Relaxed surfaces of Dy2Se2S (Pnma)

Miller indices refer to the conventional cell with roughly a = 10.9 Å, b = 4.0 Å, c = 10.7 Å. A slab's termination, or an adsorbate's site, needn't be the most stable one. Unless it was free, the lattice is the bulk crystal's, which may come from another functional.

A (100) slab (8 Dy, 4 S and 8 Se atoms), relaxed in r2SCAN+rVV10 with the first 6 atoms held:
20
Lattice="3.9703 0 0 0 10.9027 0 0 0 25.5474" pbc="T T F"
Se 2.978 0.614 11.366
Dy 2.978 5.288 12.166
S 0.993 3.361 12.49
S 2.978 8.812 13.057
Dy 0.993 10.74 13.381
Se 0.993 6.066 14.181
S 2.978 7.357 7.546
Dy 0.993 5.876 8.283
Se 0.993 10.543 8.529
Se 2.978 3.883 9.132
Dy 2.978 9.074 9.766
Dy 0.993 2.036 10.07
Se 0.993 6.978 10.734
Se 2.978 1.527 14.813
Dy 2.978 7.488 15.477
Dy 0.993 3.623 15.781
Se 0.993 9.334 16.415
Se 2.978 5.091 17.018
Dy 2.978 0.424 17.265
S 0.993 1.906 18.001

A (101) slab (16 Dy, 8 S and 16 Se atoms), relaxed in r2SCAN+rVV10:
40
Lattice="3.9703 0 0 0 15.3285 0 0 0 29.7019" pbc="T T F"
Se 2.978 2.912 7.609
S 2.978 7.675 7.802
Se 2.978 11.141 8.255
Dy 2.978 5.279 8.941
Dy 0.993 12.968 8.932
Dy 0.993 8.951 9.075
Se 2.978 14.954 9.414
Dy 0.993 1.93 9.512
Se 0.993 6.419 10.503
S 2.978 3.363 10.896
S 0.993 12.352 11.403
Se 2.978 9.177 11.473
Se 0.993 0.759 12.285
Dy 2.978 13.992 12.515
Dy 2.978 6.475 12.677
Dy 0.993 10.227 13.236
Dy 2.978 2.448 13.469
Se 0.993 4.5 13.531
S 0.993 7.603 14.279
Se 0.993 12.964 14.41
Se 2.978 10.3 15.291
S 2.978 0.333 15.422
Se 2.978 3.436 16.171
Dy 0.993 5.488 16.233
Dy 2.978 13.037 16.465
Dy 0.993 1.461 17.025
Dy 0.993 9.273 17.187
Se 2.978 7.177 17.417
Se 0.993 14.087 18.229
S 2.978 10.913 18.299
S 0.993 4.572 18.806
Se 2.978 1.516 19.199
Dy 2.978 6.006 20.19
Se 0.993 8.31 20.287
Dy 2.978 14.313 20.627
Dy 0.993 2.657 20.761
Dy 2.978 10.297 20.77
Se 0.993 12.123 21.447
S 0.993 0.261 21.9
Se 0.993 5.024 22.093

A (013) slab (32 Dy, 16 S and 32 Se atoms), relaxed in r2SCAN+rVV10:
80
Lattice="10.7747 0 0 0 16.1474 0 0 0 24.4822" pbc="T T F"
S 2.806 2.67 7.512
S 2.581 10.744 7.512
Se 0.333 7.476 7.834
Se 5.054 15.55 7.834
Dy 5.417 2.222 7.894
Se 6.576 4.767 7.858
Dy 10.745 10.296 7.894
Se 9.586 12.84 7.858
Dy 1.951 5.081 7.998
Dy 3.437 13.154 7.998
Se 3.905 7.169 8.313
Se 1.483 15.242 8.313
S 7.942 1.188 8.588
Se 10.193 4.085 8.569
S 8.22 9.261 8.588
Se 5.969 12.158 8.569
Dy 10.735 1.337 8.753
Dy 5.427 9.411 8.753
Dy 8.626 6.476 9.009
Dy 7.536 14.549 9.009
Dy 5.179 5.264 10.223
Dy 0.208 13.338 10.223
Dy 1.992 7.954 10.353
Dy 3.396 16.028 10.353
Se 4.889 2.39 10.582
S 2.39 5.215 10.571
Se 0.499 10.464 10.582
S 2.998 13.289 10.571
Se 6.577 7.654 10.707
Se 9.585 15.728 10.707
Se 1.348 1.88 11.108
Se 4.04 9.954 11.108
S 7.787 4.353 11.311
Se 10.183 7.114 11.341
S 8.375 12.427 11.311
Se 5.979 15.188 11.341
Dy 7.505 1.525 11.396
Dy 10.576 4.291 11.379
Dy 8.657 9.598 11.396
Dy 5.586 12.365 11.379
Dy 0.199 0.062 13.103
Dy 3.27 2.828 13.086
Se 4.796 5.312 13.142
Dy 5.188 8.136 13.103
Dy 2.117 10.902 13.086
Se 0.591 13.386 13.142
S 2.988 0 13.171
S 2.4 8.074 13.171
Se 9.427 2.473 13.375
Se 6.735 10.546 13.375
Se 1.19 4.773 13.776
Se 4.197 12.847 13.776
Se 5.886 1.963 13.9
S 7.777 7.212 13.912
Se 10.276 10.037 13.9
S 8.385 15.286 13.912
Dy 7.379 4.473 14.129
Dy 8.783 12.547 14.129
Dy 10.566 7.162 14.259
Dy 5.596 15.236 14.259
Dy 3.239 5.951 15.473
Dy 2.149 14.025 15.473
Dy 0.039 3.016 15.729
Dy 5.348 11.09 15.729
Se 0.582 0.269 15.914
S 2.833 3.166 15.894
Se 4.805 8.342 15.914
S 2.555 11.239 15.894
Se 9.292 5.258 16.169
Se 6.87 13.332 16.169
Dy 7.338 7.346 16.484
Dy 8.824 15.42 16.484
Dy 5.357 2.131 16.588
Se 5.721 4.951 16.648
Se 1.188 7.66 16.625
Dy 0.03 10.205 16.588
Se 10.441 13.024 16.648
Se 4.199 15.734 16.625
S 7.968 1.683 16.97
S 8.194 9.757 16.97

A (001) slab (8 Dy, 4 S and 8 Se atoms), relaxed in r2SCAN+rVV10:
20
Lattice="3.9703 0 0 0 10.7747 0 0 0 25.9168" pbc="T T F"
Se 2.978 5.787 7.687
Dy 2.978 8.449 8.419
Se 2.978 0.363 8.735
Dy 0.993 5.328 9.626
S 0.993 8.149 9.984
Dy 0.993 0.204 10.755
S 0.993 2.951 10.853
Se 2.978 5.85 11.624
Se 2.978 9.538 12.381
Dy 2.978 3.266 12.881
Dy 0.993 7.509 13.036
Se 0.993 1.236 13.536
Se 0.993 4.925 14.293
S 2.978 7.824 15.064
Dy 2.978 10.571 15.162
S 2.978 2.626 15.933
Dy 2.978 5.446 16.291
Se 0.993 10.412 17.181
Dy 0.993 2.326 17.498
Se 0.993 4.987 18.23

A (101) slab (32 Dy, 16 S and 32 Se atoms), relaxed in r2SCAN+rVV10:
80
Lattice="7.9406 0 0 0 15.3285 0 0 0 31.6329" pbc="T T F"
Se 0.992 11.431 8.578
Se 4.963 11.431 8.578
S 2.977 0.124 8.761
S 6.947 0.124 8.761
Se 2.979 3.616 9.257
Se 6.949 3.616 9.257
Dy 2.977 12.965 9.758
Dy 6.948 12.965 9.758
Dy 0.993 5.437 9.883
Dy 4.964 5.437 9.883
Dy 0.992 1.345 10.026
Dy 4.962 1.345 10.026
Se 2.978 7.502 10.118
Se 6.949 7.503 10.116
Dy 0.993 9.62 10.645
Dy 4.963 9.62 10.645
Se 0.992 14.196 11.504
Se 4.962 14.195 11.505
S 2.978 11.018 11.77
S 6.948 11.019 11.77
Se 2.978 1.68 12.413
Se 6.948 1.68 12.413
S 0.993 4.917 12.397
S 4.964 4.917 12.397
Se 0.993 8.501 13.344
Se 4.963 8.501 13.344
Dy 2.977 14.31 13.584
Dy 6.948 14.31 13.584
Dy 2.978 6.446 13.66
Dy 6.948 6.446 13.66
Dy 0.993 2.698 14.139
Dy 4.963 2.698 14.139
Dy 2.978 10.225 14.461
Dy 6.948 10.225 14.461
Se 0.993 12.265 14.465
Se 4.963 12.265 14.465
S 0.992 0.067 15.271
S 4.963 0.067 15.271
Se 0.993 5.364 15.444
Se 4.963 5.364 15.444
Se 2.978 2.752 16.189
Se 6.948 2.753 16.189
S 2.978 8.05 16.362
S 6.948 8.05 16.362
Se 2.978 11.18 17.168
Se 6.948 11.18 17.168
Dy 0.992 13.22 17.172
Dy 4.963 13.22 17.172
Dy 2.978 5.419 17.494
Dy 6.948 5.419 17.494
Dy 0.992 1.671 17.973
Dy 4.962 1.671 17.973
Dy 0.993 9.135 18.048
Dy 4.963 9.135 18.048
Se 2.978 14.945 18.289
Se 6.948 14.945 18.289
S 2.978 3.2 19.236
S 6.947 3.2 19.236
Se 0.992 6.437 19.22
Se 4.963 6.437 19.22
S 0.992 12.427 19.863
S 4.963 12.427 19.863
Se 2.978 9.25 20.129
Se 6.949 9.25 20.128
Dy 2.978 13.826 20.988
Dy 6.948 13.826 20.988
Se 0.992 0.615 21.515
Se 4.962 0.614 21.517
Dy 2.979 6.772 21.607
Dy 6.949 6.772 21.607
Dy 2.977 2.68 21.75
Dy 6.947 2.68 21.75
Dy 0.993 10.48 21.875
Dy 4.963 10.48 21.875
Se 0.992 4.501 22.376
Se 4.962 4.501 22.376
S 0.994 7.993 22.872
S 4.964 7.993 22.872
Se 2.978 12.014 23.055
Se 6.948 12.015 23.055
